Relaxed structures: Pnma Ca3AsN(100) on P21/m HfSe3(001)

1 cell of Ca3AsN(100) on 3 of HfSe3(001), with [001] along [1-10]; the film is strained by −1.8% and −3.9% in the plane and +1.7% along its normal. The learned potential PET-MAD placed the film on the substrate, for up to three pairs of terminations. DFT then relaxed up to 6 Å on each side of the interface, with the rest of the substrate held and the rest of the film rigid, and the same atoms of each slab alone.

The interface (14 As, 42 Ca, 18 Hf, 14 N and 54 Se atoms), relaxed in r2SCAN+rVV10:
142
Lattice="3.723 5.3766 0 -7.4461 5.3766 0 0 0 64" pbc="T T F"
Se -2.799 2.143 7.022
Se 0.925 2.143 7.022
Se -6.514 5.163 7.001
Se -2.791 5.163 7.001
Se 0.932 5.163 7.001
Se -2.799 7.519 7.022
Hf -0.933 0.96 8.622
Hf -4.657 6.336 8.622
Hf -0.933 6.336 8.622
Se -4.654 3.65 9.612
Se -0.93 3.65 9.612
Se -4.654 9.026 9.612
Se -6.516 6.333 10.592
Se -2.793 6.333 10.592
Se 0.93 6.333 10.592
Hf -2.792 3.645 11.579
Hf 0.931 3.645 11.579
Hf -2.792 9.022 11.579
Se -0.931 2.452 13.177
Se -4.654 4.816 13.209
Se -0.931 4.816 13.209
Se 2.792 4.816 13.209
Se -4.654 7.828 13.177
Se -0.931 7.828 13.177
Se -6.515 6.39 16.419
Se -2.792 6.39 16.419
Se 0.931 6.39 16.419
Se -2.792 3.378 16.452
Se 0.931 3.378 16.452
Se -2.792 8.754 16.452
Hf -0.931 2.184 18.049
Hf -4.654 7.561 18.049
Hf -0.931 7.561 18.049
Se -4.654 4.875 19.028
Se -0.931 4.875 19.028
Se 2.792 4.875 19.028
Se -2.792 2.185 20.016
Se 0.931 2.185 20.016
Se -2.792 7.561 20.016
Hf -6.515 4.876 20.994
Hf -2.792 4.876 20.994
Hf 0.931 4.876 20.994
Se -4.654 3.683 22.592
Se -0.931 3.683 22.592
Se -4.654 6.047 22.624
Se -0.931 6.047 22.624
Se 2.792 6.047 22.624
Se -4.654 9.059 22.592
Se -2.792 2.244 25.835
Se 0.931 2.244 25.835
Se -2.792 7.621 25.835
Se -2.792 4.609 25.867
Se 0.931 4.609 25.867
Se -2.792 9.985 25.867
Hf -4.654 3.415 27.465
Hf -0.931 3.415 27.465
Hf -4.654 8.792 27.465
Se -0.917 0.725 28.471
Se -4.657 6.109 28.473
Se -0.927 6.112 28.482
Se -2.786 3.421 29.427
Se 0.918 3.417 29.416
Se -2.787 8.797 29.408
Hf -6.514 6.106 30.449
Hf -2.807 6.133 30.447
Hf 0.962 6.098 30.439
Se -0.927 2.01 32.037
Se 2.795 4.685 31.975
Se -4.668 4.775 31.991
Se -0.892 4.912 32.022
Se -0.937 7.383 32.008
Se -4.63 7.547 31.959
Ca -2.557 3.602 34.133
Ca -6.21 6.275 34.174
Ca 1.729 5.643 34.842
Ca -2.089 8.219 34.84
N 0.08 7.336 35.428
N -3.617 9.997 35.44
As -0.05 3.104 35.799
As -3.73 5.826 35.855
Ca -0.888 5.757 36.934
Ca -4.73 8.527 36.944
Ca -2.953 3.126 37.323
Ca -6.526 5.698 37.338
Ca -3.583 6.058 38.842
Ca -0.061 3.089 38.852
N -1.815 4.589 38.936
N -5.533 7.272 38.938
As 1.909 5.921 38.956
As -1.809 8.641 39.121
Ca -0.667 5.968 40.419
Ca -4.653 8.845 40.416
Ca -2.791 3.471 40.783
Ca -6.251 5.97 40.781
As 0.038 3.242 42.194
Ca 2.029 6.098 42.34
N 0.036 7.256 42.299
Ca -1.961 8.41 42.254
N -3.687 9.943 42.3
As -3.691 5.892 42.401
Ca -0.862 5.667 43.817
Ca -4.848 8.545 43.822
Ca -2.989 3.17 44.178
Ca -6.451 5.665 44.187
As 1.891 5.891 45.595
Ca -0.1 3.034 45.741
N -1.827 4.568 45.7
Ca -3.558 6.097 45.657
N -5.55 7.256 45.701
As -1.826 8.617 45.803
Ca -0.667 5.968 47.221
Ca -4.653 8.845 47.218
Ca -2.791 3.471 47.585
Ca -6.251 5.97 47.584
As 0.038 3.242 48.996
Ca 2.029 6.098 49.142
N 0.036 7.256 49.102
Ca -1.961 8.41 49.056
N -3.687 9.943 49.103
As -3.691 5.892 49.204
Ca -0.862 5.667 50.619
Ca -4.848 8.545 50.624
Ca -2.989 3.17 50.98
Ca -6.451 5.665 50.989
As 1.899 5.902 52.33
Ca -0.093 3.049 52.477
N -1.83 4.551 52.476
Ca -3.582 6.067 52.519
N -5.568 7.249 52.474
As -1.805 8.644 52.593
Ca -0.66 6.01 53.955
Ca -4.615 8.851 53.959
Ca -2.738 3.405 54.392
Ca -6.358 6.005 54.385
As 0.056 3.294 55.604
As -3.647 6.007 55.672
N -0.033 7.103 55.95
Ca -1.745 8.727 55.986
N -3.816 9.831 55.955
Ca 2.108 6.22 56.192
Ca -1.151 5.541 57.05
Ca -4.914 8.254 57.054

The strained slab of Pnma Ca3AsN(100) alone (14 As, 42 Ca and 14 N atoms), relaxed in r2SCAN+rVV10:
70
Lattice="3.723 5.3766 0 -7.4461 5.3766 0 0 0 35.84" pbc="T T F"
Ca -2.473 3.659 6.572
Ca -6.161 6.324 6.571
Ca -2.026 8.33 7.444
Ca 1.825 5.822 7.637
N 0.122 7.456 7.655
N -3.54 10.104 7.654
As 0.003 3.165 7.923
As -3.702 5.877 7.992
Ca -0.909 5.758 9.227
Ca -4.742 8.538 9.235
Ca -2.986 3.158 9.659
Ca -6.478 5.688 9.66
As 1.875 5.887 10.99
Ca -0.067 3.093 11.108
N -1.818 4.61 11.118
Ca -3.557 6.112 11.143
N -5.526 7.289 11.12
As -1.827 8.631 11.256
Ca -0.657 5.997 12.635
Ca -4.643 8.874 12.632
Ca -2.781 3.5 12.999
Ca -6.242 5.999 12.997
As 0.048 3.271 14.41
N 0.045 7.285 14.515
Ca -1.951 8.439 14.47
N -3.677 9.972 14.516
As -3.681 5.921 14.618
Ca 2.038 6.127 14.556
Ca -0.853 5.696 16.033
Ca -4.839 8.574 16.038
Ca -2.98 3.199 16.394
Ca -6.441 5.694 16.403
As 1.901 5.92 17.811
N -1.817 4.597 17.916
Ca -3.548 6.126 17.873
N -5.541 7.285 17.917
Ca -0.091 3.062 17.957
As -1.816 8.646 18.019
Ca -0.657 5.997 19.438
Ca -4.643 8.874 19.435
Ca -2.781 3.5 19.801
Ca -6.242 5.999 19.8
As 0.048 3.271 21.212
N 0.045 7.285 21.318
Ca -1.951 8.439 21.273
N -3.677 9.972 21.319
As -3.681 5.921 21.42
Ca 2.038 6.127 21.358
Ca -0.853 5.696 22.835
Ca -4.839 8.574 22.84
Ca -2.98 3.199 23.197
Ca -6.441 5.694 23.205
As 1.909 5.931 24.546
Ca -0.083 3.077 24.693
N -1.82 4.58 24.692
Ca -3.572 6.096 24.735
N -5.558 7.278 24.691
As -1.796 8.673 24.808
Ca -0.651 6.039 26.171
Ca -4.606 8.88 26.175
Ca -2.729 3.434 26.608
Ca -6.348 6.034 26.601
As 0.065 3.323 27.82
As -3.637 6.036 27.888
N -0.023 7.132 28.166
Ca -1.735 8.756 28.203
N -3.806 9.86 28.171
Ca 2.118 6.249 28.408
Ca -1.141 5.57 29.266
Ca -4.904 8.283 29.27

The interface (14 As, 42 Ca, 18 Hf, 14 N and 54 Se atoms), relaxed in r2SCAN+rVV10:
142
Lattice="3.723 5.3766 0 -7.4461 5.3766 0 0 0 64" pbc="T T F"
Se -6.514 5.163 6.848
Se -2.791 5.163 6.848
Se 0.932 5.163 6.848
Se -2.799 2.143 6.869
Se 0.925 2.143 6.869
Se -2.799 7.519 6.869
Hf -0.933 0.96 8.469
Hf -4.657 6.336 8.469
Hf -0.933 6.336 8.469
Se -4.654 3.65 9.459
Se -0.93 3.65 9.459
Se -4.654 9.026 9.459
Se -6.516 6.333 10.439
Se -2.793 6.333 10.439
Se 0.93 6.333 10.439
Hf -2.792 3.645 11.426
Hf 0.931 3.645 11.426
Hf -2.792 9.022 11.426
Se -0.931 2.452 13.024
Se -4.654 7.828 13.024
Se -0.931 7.828 13.024
Se -4.654 4.816 13.056
Se -0.931 4.816 13.056
Se 2.792 4.816 13.056
Se -2.792 3.378 16.298
Se 0.931 3.378 16.298
Se -6.515 6.39 16.266
Se -2.792 6.39 16.266
Se 0.931 6.39 16.266
Se -2.792 8.754 16.298
Hf -0.931 2.184 17.896
Hf -4.654 7.561 17.896
Hf -0.931 7.561 17.896
Se -4.654 4.875 18.875
Se -0.931 4.875 18.875
Se 2.792 4.875 18.875
Se -2.792 2.185 19.862
Se 0.931 2.185 19.862
Se -2.792 7.561 19.862
Hf -6.515 4.876 20.841
Hf -2.792 4.876 20.841
Hf 0.931 4.876 20.841
Se -4.654 3.683 22.439
Se -0.931 3.683 22.439
Se -4.654 9.059 22.439
Se -4.654 6.047 22.471
Se -0.931 6.047 22.471
Se 2.792 6.047 22.471
Se -2.792 2.244 25.681
Se 0.931 2.244 25.681
Se -2.792 4.609 25.713
Se 0.931 4.609 25.713
Se -2.792 7.621 25.681
Se -2.792 9.985 25.713
Hf -4.654 3.415 27.311
Hf -0.931 3.415 27.311
Hf -4.654 8.792 27.311
Se -0.92 0.736 28.317
Se -4.656 6.109 28.338
Se -0.925 6.087 28.322
Se -2.793 3.417 29.26
Se 0.929 3.409 29.271
Se -2.788 8.787 29.257
Hf -6.515 6.129 30.312
Hf -2.788 6.081 30.298
Hf 0.946 6.089 30.291
Se 2.811 4.724 31.703
Se -0.891 7.422 31.729
Se -0.953 2.127 31.849
Se -0.945 4.742 31.918
Se -4.676 4.85 31.897
Se -4.611 7.378 31.951
Ca -2.176 6.886 34.243
Ca 2.587 5.786 34.319
Ca -1.426 3.737 34.982
Ca -5.331 6.23 34.977
N 0.154 2.065 35.523
N -3.263 5.198 35.512
As 0.234 6.266 35.934
As -3.406 9.047 35.889
Ca -4.256 3.568 37.014
Ca 1.261 3.535 37.169
Ca -0.683 1.032 37.343
Ca -2.628 6.304 37.428
Ca -3.318 9.155 38.913
As -1.537 3.652 39.022
N 2.177 4.997 39.045
Ca 0.189 6.173 38.971
N -1.533 7.719 39.032
As -5.264 6.396 39.164
Ca -0.658 1.203 40.517
Ca -4.118 3.702 40.52
Ca 1.467 3.704 40.882
Ca -2.519 6.583 40.884
As 0.31 6.354 42.295
N 0.308 2.301 42.401
Ca -1.423 3.833 42.441
N -3.416 4.991 42.4
Ca -5.412 6.144 42.355
As -3.419 9.004 42.502
Ca -0.854 0.903 43.922
Ca -4.313 3.402 43.918
Ca 1.267 3.4 44.288
Ca -2.717 6.281 44.279
As -1.56 3.626 45.696
N 2.168 4.99 45.802
Ca 0.172 6.145 45.842
N -1.555 7.679 45.801
Ca -3.286 9.208 45.758
As -5.277 6.352 45.904
Ca -0.658 1.203 47.319
Ca -4.118 3.702 47.322
Ca 1.467 3.704 47.685
Ca -2.519 6.583 47.686
As 0.31 6.354 49.097
N 0.308 2.301 49.204
Ca -1.423 3.833 49.243
N -3.416 4.991 49.203
Ca -5.412 6.144 49.157
As -3.419 9.004 49.305
Ca -0.854 0.903 50.725
Ca -4.313 3.402 50.72
Ca 1.267 3.4 51.09
Ca -2.717 6.281 51.082
As -1.548 3.597 52.522
N 2.169 5.002 52.558
Ca 0.197 6.194 52.631
N -1.579 7.646 52.569
Ca -3.295 9.198 52.573
As -5.284 6.34 52.667
Ca -4.193 3.721 54.056
Ca 1.3 3.555 54.187
Ca -0.686 1.023 54.335
Ca -2.541 6.477 54.515
As 0.308 6.354 55.741
As -3.404 9.101 55.725
N 0.497 2.594 56.111
Ca -1.516 3.723 56.121
N -3.584 4.775 56.053
Ca -5.379 6.268 56.149
Ca 1.607 4.164 57.214
Ca -0.942 8.564 57.163

The strained slab of Pnma Ca3AsN(100) alone (14 As, 42 Ca and 14 N atoms), relaxed in r2SCAN+rVV10:
70
Lattice="3.723 5.3766 0 -7.4461 5.3766 0 0 0 35.84" pbc="T T F"
Ca 2.719 5.78 6.5
Ca -2.142 6.813 6.562
N 0.121 1.989 7.59
Ca -1.448 3.693 7.581
Ca -5.305 6.247 7.616
N -3.232 5.203 7.658
As 0.305 6.248 7.978
As -3.409 8.998 7.972
Ca -4.287 3.488 9.217
Ca 1.305 3.579 9.401
Ca -0.671 1.029 9.521
Ca -2.622 6.24 9.662
As -1.536 3.62 11.024
N 2.181 4.967 11.144
N -1.518 7.697 11.133
Ca -3.297 9.147 11.094
Ca 0.203 6.152 11.163
As -5.276 6.367 11.172
Ca -0.642 1.191 12.64
Ca -4.102 3.69 12.643
Ca 1.483 3.692 13.005
Ca -2.502 6.57 13.006
As 0.326 6.341 14.418
N 0.324 2.289 14.524
N -3.399 4.978 14.523
Ca -5.396 6.132 14.478
Ca -1.406 3.821 14.563
As -3.402 8.991 14.625
Ca -0.837 0.891 16.045
Ca -4.297 3.389 16.04
Ca 1.283 3.388 16.41
Ca -2.701 6.268 16.402
As -1.544 3.613 17.818
N 2.184 4.978 17.924
N -1.538 7.667 17.923
Ca -3.269 9.196 17.88
Ca 0.188 6.132 17.964
As -5.26 6.34 18.026
Ca -0.642 1.191 19.442
Ca -4.102 3.69 19.445
Ca 1.483 3.692 19.807
Ca -2.502 6.57 19.808
As 0.326 6.341 21.22
N 0.324 2.289 21.326
N -3.399 4.978 21.325
Ca -5.396 6.132 21.28
Ca -1.406 3.821 21.366
As -3.402 8.991 21.427
Ca -0.837 0.891 22.847
Ca -4.297 3.389 22.842
Ca 1.283 3.388 23.212
Ca -2.701 6.268 23.204
As -1.532 3.585 24.645
N 2.185 4.99 24.68
N -1.563 7.633 24.691
Ca -3.278 9.185 24.695
Ca 0.213 6.181 24.753
As -5.267 6.327 24.79
Ca -4.177 3.708 26.178
Ca 1.316 3.542 26.309
Ca -0.669 1.01 26.457
Ca -2.524 6.465 26.637
As -3.387 9.088 27.847
As 0.324 6.342 27.863
N 0.513 2.581 28.233
Ca -1.499 3.71 28.244
N -3.568 4.763 28.175
Ca -5.363 6.256 28.271
Ca 1.624 4.151 29.336
Ca -0.926 8.552 29.286
